Relaxed surfaces of TcSi2 (I4/mmm)

Miller indices refer to the conventional cell with roughly a = 3.2 Å, c = 7.8 Å. A slab's termination, or an adsorbate's site, needn't be the most stable one. Unless it was free, the lattice is the bulk crystal's, which may come from another functional.

A (110) slab (14 Si and 7 Tc atoms), relaxed in r2SCAN with the first 9 atoms held:
21
Lattice="4.4672 0 0 -2.2336 3.8774 0 0 0 27.8417" pbc="T T F"
Tc 0 0 11.687
Si 2.234 1.3 11.687
Si 0 2.577 11.687
Tc 2.234 0 13.921
Si 0 1.3 13.921
Si 2.234 2.577 13.921
Tc 0 0 16.154
Si 2.234 1.3 16.154
Si 0 2.577 16.154
Si 2.234 1.258 7.042
Si 0 2.619 7.042
Tc 0 0 7.428
Si 0 1.296 9.401
Si 2.234 2.582 9.401
Tc 2.234 0 9.573
Tc 2.234 0 18.269
Si 0 1.296 18.441
Si 2.234 2.582 18.441
Tc 0 0 20.414
Si 2.234 1.258 20.8
Si 0 2.619 20.8
